Relaxed structures from a DFT study of Pd on Si's site in SiC (P63mc)

They can include metastable forms and reference structures, such as a clean host or a free molecule. Learned potentials proposed many of the starting structures, and made any amorphous part.

A periodic cell (C200PdSi199, charge +1, net moment 1 μB), relaxed in HSE06:
400
Lattice="15.3638 0 0 -7.6819 13.3055 0 0 0 20.1123" pbc="T T T"
C 6.048 0.056 1.808
C 9.315 0.056 1.81
C -0.001 10.532 1.808
C 0 0.003 1.882
C 3.066 0.005 1.88
C 12.297 0.005 1.88
C -1.536 2.662 1.884
C 1.535 2.662 1.884
C 4.602 2.664 1.88
C 7.682 2.667 1.884
C 10.762 2.664 1.88
C -3.071 5.321 1.882
C 0 5.322 1.884
C 3.07 5.321 1.882
C 6.145 5.324 1.885
C 9.218 5.324 1.885
C -1.536 7.976 1.88
C 1.535 7.976 1.88
C 4.61 7.983 1.885
C 7.682 7.984 1.885
C 10.753 7.983 1.885
C -3.078 10.642 1.884
C 3.078 10.642 1.884
C 6.147 10.644 1.885
C 9.217 10.644 1.885
Si 0 1.776 2.515
Si 3.067 1.777 2.518
Si 6.148 1.809 2.531
Si 9.216 1.809 2.531
Si 12.296 1.777 2.518
Si -1.535 4.435 2.515
Si 1.535 4.435 2.515
Si 4.61 4.443 2.518
Si 7.682 4.446 2.517
Si 10.753 4.443 2.518
Si -3.08 7.094 2.518
Si 0 7.091 2.518
Si 3.08 7.094 2.518
Si 6.147 7.098 2.516
Si 9.216 7.098 2.516
Si -1.568 9.743 2.53
Si 1.567 9.743 2.53
Si -4.619 9.752 2.517
Si 4.618 9.752 2.517
Si 7.682 9.756 2.516
Si -6.152 12.414 2.518
Si -3.102 12.4 2.53
Pd -0.001 12.418 2.522
Si 3.101 12.4 2.531
Si 6.152 12.414 2.518
C 0 1.774 4.406
C 3.072 1.775 4.407
C 6.144 1.775 4.412
C 9.219 1.775 4.413
C 12.291 1.775 4.407
C -1.537 4.436 4.406
C 1.536 4.436 4.406
C 4.609 4.436 4.407
C 7.682 4.435 4.408
C 10.754 4.436 4.407
C -3.074 7.096 4.407
C 0 7.096 4.407
C 3.073 7.096 4.407
C 6.145 7.097 4.406
C 9.218 7.097 4.407
C -4.609 9.758 4.408
C -1.537 9.757 4.412
C 1.536 9.757 4.412
C 4.609 9.758 4.408
C 7.682 9.758 4.407
C -6.146 12.418 4.407
C -3.074 12.419 4.412
C 3.074 12.419 4.413
C 6.146 12.418 4.407
C 0.001 12.419 4.605
Si 0 0.002 5.031
Si 3.067 0.003 5.034
Si 12.297 0.003 5.034
Si -1.535 2.663 5.031
Si 1.534 2.663 5.031
Si 4.604 2.665 5.034
Si 7.682 2.665 5.039
Si 10.76 2.666 5.034
Si -3.072 5.322 5.031
Si 0 5.321 5.031
Si 3.072 5.322 5.03
Si 6.145 5.324 5.032
Si 9.218 5.324 5.032
Si -1.537 7.977 5.034
Si 1.537 7.977 5.034
Si 4.61 7.983 5.032
Si 7.682 7.984 5.03
Si 10.753 7.983 5.032
Si -3.076 10.643 5.039
Si 3.076 10.643 5.039
Si 6.147 10.644 5.032
Si 9.217 10.644 5.032
Si 6.124 0.013 5.066
Si 9.24 0.013 5.066
Si 0 10.62 5.066
C 0 0 6.914
C 3.071 0.001 6.917
C 6.135 0.007 6.942
C 9.229 0.007 6.943
C 12.293 0.001 6.917
C -1.536 2.662 6.914
C 1.536 2.662 6.914
C 4.607 2.663 6.917
C 7.682 2.662 6.919
C 10.756 2.663 6.917
C -3.073 5.323 6.914
C 0 5.322 6.914
C 3.073 5.323 6.914
C 6.145 5.323 6.915
C 9.218 5.323 6.915
C -4.609 7.984 6.915
C -1.537 7.982 6.917
C 1.536 7.982 6.917
C 4.609 7.984 6.915
C 7.682 7.984 6.914
C -6.146 10.645 6.915
C -3.073 10.645 6.919
C 0 10.632 6.942
C 3.073 10.645 6.919
C 6.145 10.645 6.915
Si 1.534 0.888 7.546
Si 13.83 0.888 7.546
Si 0 3.549 7.545
Si 3.071 3.55 7.546
Si 6.144 3.55 7.547
Si 9.219 3.55 7.547
Si 12.293 3.55 7.546
Si -1.537 6.207 7.546
Si 1.537 6.207 7.546
Si 4.609 6.21 7.545
Si 7.682 6.21 7.545
Si 10.755 6.21 7.545
Si -3.074 8.869 7.547
Si 3.073 8.869 7.547
Si 6.146 8.87 7.545
Si 9.218 8.87 7.545
Si -4.611 11.532 7.547
Si 4.611 11.532 7.547
Si 7.682 11.532 7.545
Si 4.599 0.893 7.559
Si 7.682 0.89 7.556
Si 10.764 0.893 7.559
Si 0 8.86 7.559
Si -1.539 11.53 7.556
Si 1.539 11.53 7.556
C 1.535 0.888 9.435
C 4.605 0.89 9.444
C 7.682 0.888 9.442
C 10.759 0.89 9.444
C 13.828 0.888 9.435
C 0 3.549 9.435
C 3.072 3.549 9.435
C 6.145 3.549 9.437
C 9.219 3.549 9.437
C 12.292 3.549 9.435
C -1.537 6.209 9.435
C 1.536 6.209 9.435
C 4.609 6.21 9.435
C 7.682 6.21 9.435
C 10.755 6.21 9.435
C -3.073 8.87 9.436
C 0 8.866 9.444
C 3.072 8.87 9.437
C 6.145 8.871 9.435
C 9.218 8.871 9.435
C -4.61 11.532 9.436
C -1.537 11.531 9.442
C 1.537 11.531 9.442
C 4.609 11.532 9.437
C 7.682 11.532 9.435
Si 0 0 10.057
Si 3.07 0.001 10.06
Si 6.144 0.001 10.061
Si 9.22 0.001 10.061
Si 12.294 0.001 10.06
Si -1.536 2.662 10.057
Si 1.536 2.662 10.057
Si 4.607 2.664 10.06
Si 7.682 2.663 10.059
Si 10.756 2.664 10.06
Si -3.073 5.323 10.057
Si 0 5.322 10.057
Si 3.073 5.323 10.057
Si 6.145 5.323 10.057
Si 9.218 5.323 10.057
Si -4.61 7.983 10.057
Si -1.538 7.981 10.06
Si 1.537 7.981 10.06
Si 4.61 7.983 10.057
Si 7.682 7.984 10.056
Si -6.146 10.644 10.057
Si -3.075 10.644 10.059
Si 0 10.643 10.06
Si 3.074 10.644 10.059
Si 6.146 10.644 10.057
C 0 0 11.942
C 3.071 0 11.944
C 6.145 0.001 11.944
C 9.219 0.001 11.944
C 12.292 0 11.944
C -1.536 2.662 11.942
C 1.536 2.662 11.942
C 4.608 2.663 11.944
C 7.682 2.663 11.943
C 10.755 2.663 11.944
C -3.073 5.323 11.942
C 0 5.322 11.942
C 3.073 5.323 11.942
C 6.145 5.323 11.942
C 9.218 5.323 11.942
C -4.61 7.983 11.942
C -1.538 7.982 11.944
C 1.537 7.982 11.944
C 4.61 7.983 11.942
C 7.682 7.984 11.942
C -6.146 10.644 11.942
C -3.074 10.644 11.943
C 0 10.644 11.944
C 3.074 10.644 11.943
C 6.146 10.644 11.942
Si 0 1.774 12.57
Si 3.072 1.775 12.57
Si 6.145 1.776 12.569
Si 9.218 1.776 12.569
Si 12.292 1.775 12.57
Si -1.537 4.436 12.57
Si 1.536 4.436 12.57
Si 4.609 4.437 12.57
Si 7.682 4.437 12.569
Si 10.754 4.437 12.57
Si -3.074 7.096 12.57
Si 0 7.096 12.57
Si 3.074 7.096 12.57
Si 6.146 7.097 12.57
Si 9.218 7.097 12.57
Si -4.611 9.757 12.569
Si -1.538 9.757 12.569
Si 1.537 9.757 12.569
Si 4.61 9.757 12.569
Si 7.682 9.757 12.57
Si -6.147 12.418 12.57
Si -3.074 12.418 12.569
Si 0 12.419 12.568
Si 3.074 12.418 12.569
Si 6.147 12.418 12.57
C 0 1.774 14.462
C 3.072 1.775 14.461
C 6.145 1.776 14.46
C 9.218 1.776 14.46
C 12.291 1.775 14.461
C -1.537 4.436 14.462
C 1.536 4.436 14.462
C 4.609 4.437 14.461
C 7.682 4.437 14.461
C 10.754 4.437 14.461
C -3.075 7.096 14.461
C 0 7.096 14.461
C 3.074 7.096 14.461
C 6.146 7.097 14.462
C 9.218 7.097 14.462
C -4.611 9.757 14.461
C -1.538 9.757 14.46
C 1.537 9.757 14.46
C 4.611 9.757 14.461
C 7.682 9.757 14.462
C -6.147 12.418 14.461
C -3.074 12.418 14.46
C 0 12.419 14.459
C 3.074 12.418 14.46
C 6.147 12.418 14.461
Si 0 0 15.081
Si 3.07 0 15.077
Si 6.144 0.001 15.074
Si 9.219 0.001 15.074
Si 12.293 0 15.077
Si -1.536 2.662 15.081
Si 1.536 2.662 15.081
Si 4.608 2.664 15.077
Si 7.682 2.664 15.076
Si 10.755 2.664 15.077
Si -3.073 5.323 15.081
Si 0 5.322 15.081
Si 3.073 5.323 15.081
Si 6.145 5.324 15.081
Si 9.218 5.324 15.081
Si -4.61 7.983 15.081
Si -1.538 7.982 15.077
Si 1.538 7.982 15.077
Si 4.61 7.983 15.081
Si 7.682 7.984 15.082
Si -6.147 10.644 15.081
Si -3.075 10.643 15.076
Si 0 10.644 15.074
Si 3.075 10.643 15.076
Si 6.146 10.644 15.081
C 0 0 16.968
C 3.069 -0.001 16.964
C 6.143 0.001 16.961
C 9.22 0.001 16.962
C 12.294 -0.001 16.964
C -1.536 2.662 16.968
C 1.536 2.662 16.968
C 4.608 2.665 16.964
C 7.682 2.665 16.963
C 10.755 2.665 16.964
C -3.073 5.323 16.968
C 0 5.322 16.968
C 3.073 5.323 16.968
C 6.145 5.323 16.969
C 9.218 5.323 16.969
C -4.61 7.983 16.969
C -1.539 7.982 16.964
C 1.539 7.982 16.964
C 4.61 7.983 16.969
C 7.682 7.984 16.969
C -6.147 10.644 16.969
C -3.076 10.643 16.963
C 0 10.643 16.961
C 3.076 10.643 16.963
C 6.146 10.644 16.969
Si 1.535 0.888 17.593
Si 4.603 0.891 17.579
Si 7.682 0.892 17.577
Si 10.76 0.891 17.579
Si 13.828 0.888 17.593
Si 0 3.548 17.595
Si 3.071 3.549 17.593
Si 12.292 3.549 17.593
Si 6.145 3.55 17.592
Si 9.218 3.55 17.592
Si -1.537 6.208 17.593
Si 1.536 6.208 17.593
Si 4.609 6.21 17.595
Si 7.682 6.21 17.596
Si 10.754 6.21 17.595
Si -3.074 8.869 17.592
Si 0 8.864 17.579
Si 3.074 8.869 17.592
Si 6.146 8.87 17.596
Si 9.217 8.87 17.596
Si -4.611 11.531 17.592
Si -1.541 11.529 17.577
Si 1.54 11.529 17.577
Si 4.611 11.531 17.592
Si 7.682 11.532 17.595
C 1.535 0.888 19.488
C 4.598 0.894 19.47
C 7.682 0.893 19.472
C 10.765 0.893 19.471
C 13.828 0.888 19.488
C 0 3.548 19.489
C 3.071 3.549 19.488
C 6.145 3.548 19.488
C 9.218 3.548 19.488
C 12.292 3.549 19.488
C -1.537 6.208 19.488
C 1.536 6.208 19.488
C 4.609 6.21 19.489
C 7.682 6.21 19.49
C 10.754 6.209 19.489
C -3.073 8.871 19.488
C 0 8.858 19.47
C 3.073 8.871 19.488
C 6.145 8.871 19.49
C 9.218 8.871 19.49
C -4.61 11.532 19.488
C -1.541 11.529 19.471
C 1.541 11.529 19.472
C 4.609 11.532 19.488
C 7.682 11.532 19.489
Si 6.142 0.002 20.05
Si 0 10.641 20.05
Si 0 0 20.107
Si 3.07 0 20.101
Si 9.22 0.002 20.05
Si 12.294 0 20.101
Si -1.536 2.662 20.109
Si 1.536 2.662 20.109
Si 4.608 2.664 20.101
Si 7.682 2.665 20.103
Si 10.756 2.664 20.101
Si -3.073 5.323 20.107
Si 0 5.322 20.109
Si 3.073 5.323 20.107
Si 6.145 5.324 20.109
Si 9.218 5.324 20.109
Si -1.538 7.981 20.101
Si 1.538 7.981 20.101
Si 4.61 7.983 20.109
Si 7.682 7.984 20.11
Si 10.753 7.983 20.109
Si -3.076 10.643 20.103
Si 3.076 10.643 20.103
Si 6.147 10.644 20.109
Si 9.216 10.644 20.109

A periodic cell (C200PdSi199, net moment 2 μB), relaxed in HSE06:
400
Lattice="15.3638 0 0 -7.6819 13.3055 0 0 0 20.1123" pbc="T T T"
Si 6.146 5.323 -0.002
Si 9.218 5.323 -0.002
Si -4.61 7.984 -0.001
Si 4.61 7.984 -0.002
Si 7.682 7.984 -0.001
Si -6.146 10.644 -0.001
Si 6.145 10.644 -0.001
C -0.001 -0.001 1.882
C 6.145 0 1.883
C 9.216 -0.001 1.883
C 1.537 2.661 1.879
C 4.612 2.663 1.879
C 7.681 2.662 1.883
C 10.749 2.662 1.877
C 13.824 2.659 1.88
C -0.001 5.323 1.879
C 3.076 5.325 1.879
C 6.147 5.323 1.884
C 9.218 5.323 1.885
C 12.289 5.322 1.882
C -4.609 7.983 1.885
C -1.539 7.985 1.88
C 1.539 7.985 1.879
C 4.61 7.984 1.884
C 7.682 7.984 1.885
C -6.146 10.645 1.885
C -3.074 10.644 1.884
C -0.001 10.644 1.883
C 3.072 10.644 1.883
C 6.145 10.645 1.885
C -4.61 13.303 1.88
C 4.607 13.301 1.878
Si -0.002 1.773 2.507
Si 3.077 1.772 2.5
Si 6.145 1.774 2.511
Si 9.216 1.773 2.511
Si 12.282 1.769 2.5
Si -1.539 4.434 2.507
Si 1.541 4.438 2.499
Si 4.611 4.436 2.511
Si 7.682 4.435 2.513
Si 10.754 4.434 2.512
Si -3.073 7.095 2.512
Si 0 7.102 2.5
Si 3.074 7.098 2.511
Si 6.146 7.097 2.514
Si 9.218 7.096 2.514
Si -4.61 9.757 2.513
Si -1.537 9.757 2.511
Si 1.536 9.758 2.511
Si 4.609 9.758 2.513
Si 7.682 9.758 2.514
Si -6.147 12.419 2.512
Si -3.073 12.418 2.511
Si -0.001 12.418 2.512
Si 3.071 12.417 2.511
Si 6.144 12.419 2.512
C -0.002 1.775 4.398
C 3.084 1.77 4.385
C 6.146 1.774 4.403
C 9.213 1.772 4.402
C 12.273 1.764 4.379
C -1.537 4.433 4.398
C 1.546 4.441 4.386
C 4.612 4.436 4.404
C 7.683 4.435 4.405
C 10.755 4.434 4.405
C -3.072 7.094 4.405
C 0.001 7.108 4.386
C 3.075 7.099 4.404
C 6.147 7.097 4.406
C 9.219 7.096 4.406
C -4.61 9.757 4.406
C -1.538 9.757 4.404
C 1.536 9.758 4.403
C 4.609 9.759 4.405
C 7.682 9.759 4.406
C -6.147 12.421 4.405
C -3.074 12.418 4.404
C -0.003 12.417 4.404
C 3.068 12.415 4.402
C 6.144 12.421 4.405
Si -0.002 0.004 5.026
Si 3.073 0.002 5.02
Si 6.144 0 5.025
Si 1.542 2.667 4.987
Si 4.612 2.662 5.023
Si 7.68 2.66 5.025
Si 10.749 2.657 5.023
Si 13.811 2.652 5.003
Si -3.071 5.319 5.026
Si 0.007 5.324 4.987
Si 3.078 5.325 5.024
Si 6.148 5.323 5.027
Si 9.22 5.322 5.027
Si -4.608 7.983 5.027
Si -1.535 7.982 5.02
Si 1.538 7.985 5.023
Si 4.611 7.986 5.027
Si 7.683 7.985 5.027
Si -6.146 10.646 5.027
Si -3.073 10.644 5.025
Si -0.001 10.644 5.025
Si 3.071 10.644 5.025
Si 6.145 10.647 5.027
Si 1.533 13.304 5.025
Si 4.602 13.304 5.022
C 1.669 2.631 6.843
C 13.657 2.565 6.844
C 0.038 5.45 6.844
C 3.077 0.002 6.909
C 6.144 -0.001 6.912
C 15.358 0.004 6.915
C 4.629 2.663 6.911
C 7.679 2.66 6.912
C 10.724 2.656 6.91
C 3.091 5.333 6.912
C 6.153 5.326 6.914
C 9.219 5.323 6.914
C 12.291 5.316 6.915
C -4.608 7.983 6.914
C -1.533 7.987 6.909
C 1.547 7.999 6.911
C 4.615 7.989 6.914
C 7.685 7.986 6.914
C -6.146 10.646 6.914
C -3.072 10.645 6.911
C -0.002 10.643 6.912
C 3.07 10.643 6.912
C 6.147 10.646 6.914
C 1.529 13.302 6.911
C 4.589 13.283 6.91
Si 4.613 0.892 7.543
Si 7.679 0.886 7.541
Si 10.746 0.882 7.542
Si 13.804 0.864 7.549
Pd -0.01 3.542 7.527
Si 9.207 3.549 7.543
Si 12.258 3.541 7.549
Si 6.154 3.552 7.544
Si 4.622 6.217 7.543
Si 7.686 6.213 7.543
Si 10.755 6.209 7.543
Si -3.075 8.87 7.544
Si 0.005 8.871 7.543
Si 3.08 8.876 7.544
Si 6.15 8.873 7.543
Si 9.22 8.872 7.543
Si -4.61 11.53 7.544
Si -1.536 11.532 7.542
Si 1.534 11.53 7.541
Si 4.604 11.522 7.543
Si 7.682 11.533 7.543
Si 1.532 0.881 7.551
Si 3.104 3.568 7.551
Si -1.545 6.208 7.551
Si 1.569 6.225 7.551
C 1.536 0.892 9.438
C 4.609 0.889 9.435
C 7.68 0.887 9.434
C 10.751 0.885 9.435
C 13.82 0.883 9.439
C 9.215 3.549 9.436
C 12.283 3.545 9.44
C 3.077 3.551 9.438
C 6.147 3.55 9.436
C -1.533 6.207 9.438
C 1.54 6.212 9.439
C 4.612 6.212 9.436
C 7.684 6.211 9.435
C 10.756 6.209 9.435
C -3.072 8.87 9.434
C 0.001 8.87 9.435
C 3.075 8.871 9.436
C 6.148 8.872 9.435
C 9.22 8.872 9.435
C -4.609 11.533 9.434
C -1.537 11.532 9.434
C 1.535 11.531 9.434
C 4.607 11.529 9.436
C 7.682 11.534 9.435
C -0.005 3.546 9.622
Si -0.003 0.003 10.059
Si 3.073 0.002 10.057
Si 6.145 0 10.056
Si 9.216 -0.001 10.056
Si 1.548 2.661 10.082
Si 4.612 2.662 10.059
Si 7.681 2.661 10.057
Si 10.749 2.659 10.059
Si 13.811 2.653 10.081
Si 0.005 5.332 10.082
Si 3.075 5.324 10.06
Si 6.148 5.324 10.057
Si 9.219 5.322 10.057
Si 12.292 5.318 10.059
Si -4.609 7.983 10.056
Si -1.535 7.983 10.057
Si 1.538 7.986 10.059
Si 4.611 7.985 10.057
Si 7.683 7.985 10.056
Si -6.146 10.646 10.056
Si -3.073 10.645 10.056
Si 0 10.644 10.056
Si 3.072 10.644 10.057
Si 6.146 10.646 10.057
Si 4.604 13.303 10.059
C -0.001 0.001 11.944
C 3.073 0 11.943
C 6.145 0 11.942
C 9.216 -0.001 11.943
C 4.611 2.661 11.945
C 7.681 2.661 11.943
C 10.751 2.659 11.946
C -3.072 5.322 11.944
C 3.074 5.323 11.946
C 6.146 5.323 11.943
C 9.219 5.322 11.943
C -4.609 7.983 11.942
C -1.536 7.984 11.943
C 1.537 7.986 11.945
C 4.61 7.984 11.943
C 7.683 7.984 11.942
C -6.146 10.645 11.942
C -3.073 10.645 11.941
C -0.001 10.644 11.942
C 3.072 10.644 11.943
C 6.145 10.645 11.943
C 4.605 13.304 11.946
C 1.548 2.656 11.967
C 13.813 2.653 11.968
C 0.001 5.335 11.967
Si -0.001 1.774 12.578
Si 3.079 1.771 12.583
Si 6.146 1.774 12.572
Si 9.216 1.773 12.572
Si 12.282 1.77 12.584
Si -1.537 4.435 12.578
Si 1.538 4.436 12.579
Si 4.61 4.435 12.573
Si 7.682 4.435 12.571
Si 10.754 4.434 12.572
Si -3.073 7.096 12.572
Si 0 7.104 12.583
Si 3.073 7.098 12.573
Si 6.146 7.097 12.571
Si 9.219 7.096 12.571
Si -4.61 9.758 12.57
Si -1.537 9.758 12.571
Si 1.536 9.759 12.572
Si 4.609 9.758 12.571
Si 7.682 9.758 12.571
Si -6.146 12.419 12.572
Si -3.073 12.418 12.571
Si -0.001 12.418 12.571
Si 3.07 12.417 12.572
Si 6.144 12.419 12.572
C 0 1.774 14.468
C 3.077 1.772 14.471
C 6.146 1.774 14.463
C 9.216 1.773 14.464
C 12.286 1.771 14.472
C -1.537 4.436 14.469
C 1.537 4.436 14.469
C 4.61 4.435 14.464
C 7.682 4.435 14.463
C 10.754 4.435 14.464
C -3.073 7.097 14.463
C 0 7.101 14.471
C 3.073 7.097 14.464
C 6.146 7.097 14.463
C 9.218 7.097 14.462
C -4.61 9.758 14.462
C -1.537 9.758 14.463
C 1.536 9.758 14.463
C 4.609 9.758 14.463
C 7.682 9.758 14.462
C -6.146 12.419 14.463
C -3.073 12.418 14.463
C -0.001 12.418 14.462
C 3.071 12.418 14.464
C 6.144 12.419 14.464
Si -0.001 0 15.085
Si 6.145 0 15.084
Si 9.217 0 15.084
Si 1.537 2.661 15.086
Si 4.611 2.661 15.087
Si 7.681 2.661 15.084
Si 10.752 2.661 15.087
Si 13.825 2.66 15.086
Si -3.074 5.322 15.085
Si 0 5.324 15.086
Si 3.074 5.323 15.086
Si 6.146 5.323 15.084
Si 9.218 5.322 15.083
Si -4.61 7.984 15.083
Si -1.538 7.985 15.086
Si 1.537 7.985 15.087
Si 4.609 7.984 15.084
Si 7.682 7.984 15.083
Si -6.146 10.645 15.083
Si -3.073 10.644 15.083
Si -0.001 10.645 15.084
Si 3.072 10.645 15.084
Si 6.145 10.645 15.083
Si -4.609 13.304 15.086
Si 4.607 13.304 15.087
C -0.001 -0.001 16.97
C 3.073 -0.001 16.971
C 6.145 0 16.969
C 9.217 0 16.97
C -1.538 2.661 16.971
C 1.536 2.661 16.971
C 4.61 2.662 16.971
C 7.681 2.661 16.969
C 10.753 2.662 16.971
C -3.074 5.323 16.97
C 0 5.323 16.971
C 3.074 5.323 16.971
C 6.146 5.323 16.969
C 9.218 5.323 16.969
C -4.61 7.984 16.969
C -1.538 7.984 16.971
C 1.537 7.984 16.971
C 4.61 7.984 16.969
C 7.682 7.984 16.969
C -6.146 10.644 16.969
C -3.073 10.644 16.969
C -0.001 10.645 16.969
C 3.072 10.644 16.969
C 6.145 10.644 16.969
C 4.608 13.304 16.971
Si 1.536 0.886 17.598
Si 4.609 0.887 17.598
Si 7.681 0.887 17.598
Si 10.753 0.887 17.598
Si 13.827 0.886 17.598
Si -0.001 3.548 17.597
Si 3.073 3.549 17.598
Si 6.146 3.549 17.598
Si 9.217 3.549 17.598
Si 12.29 3.548 17.598
Si -1.538 6.21 17.598
Si 1.537 6.21 17.598
Si 4.61 6.21 17.598
Si 7.682 6.21 17.598
Si 10.754 6.21 17.598
Si -3.074 8.871 17.598
Si -0.001 8.871 17.598
Si 3.074 8.871 17.598
Si 6.146 8.871 17.598
Si 9.218 8.871 17.598
Si -4.61 11.53 17.598
Si -1.537 11.531 17.598
Si 1.536 11.531 17.598
Si 4.609 11.53 17.598
Si 7.682 11.531 17.598
C 1.536 0.886 19.488
C 4.609 0.887 19.489
C 7.681 0.887 19.489
C 10.753 0.887 19.489
C 13.827 0.886 19.488
C -0.001 3.548 19.488
C 3.073 3.549 19.488
C 6.146 3.55 19.488
C 9.216 3.55 19.488
C 12.289 3.548 19.488
C -1.538 6.21 19.488
C 1.537 6.21 19.488
C 4.611 6.211 19.488
C 7.682 6.21 19.49
C 10.754 6.21 19.489
C -3.075 8.871 19.489
C 0 8.87 19.489
C 3.074 8.871 19.488
C 6.146 8.871 19.49
C 9.218 8.871 19.49
C -4.61 11.53 19.489
C -1.537 11.531 19.489
C 1.536 11.531 19.489
C 4.609 11.529 19.488
C 7.682 11.531 19.49
Si -0.001 -0.001 20.109
Si 6.145 0 20.11
Si 9.217 0 20.109
Si 1.536 2.661 20.107
Si 4.61 2.662 20.107
Si 7.681 2.662 20.11
Si 10.752 2.662 20.107
Si 13.826 2.661 20.107
Si -3.074 5.322 20.109
Si -0.001 5.322 20.107
Si 3.075 5.324 20.107
Si -1.538 7.984 20.107
Si 1.538 7.984 20.107
Si -3.074 10.644 20.11
Si -0.001 10.644 20.11
Si 3.073 10.644 20.11
Si -4.61 13.304 20.107
Si 4.608 13.303 20.107
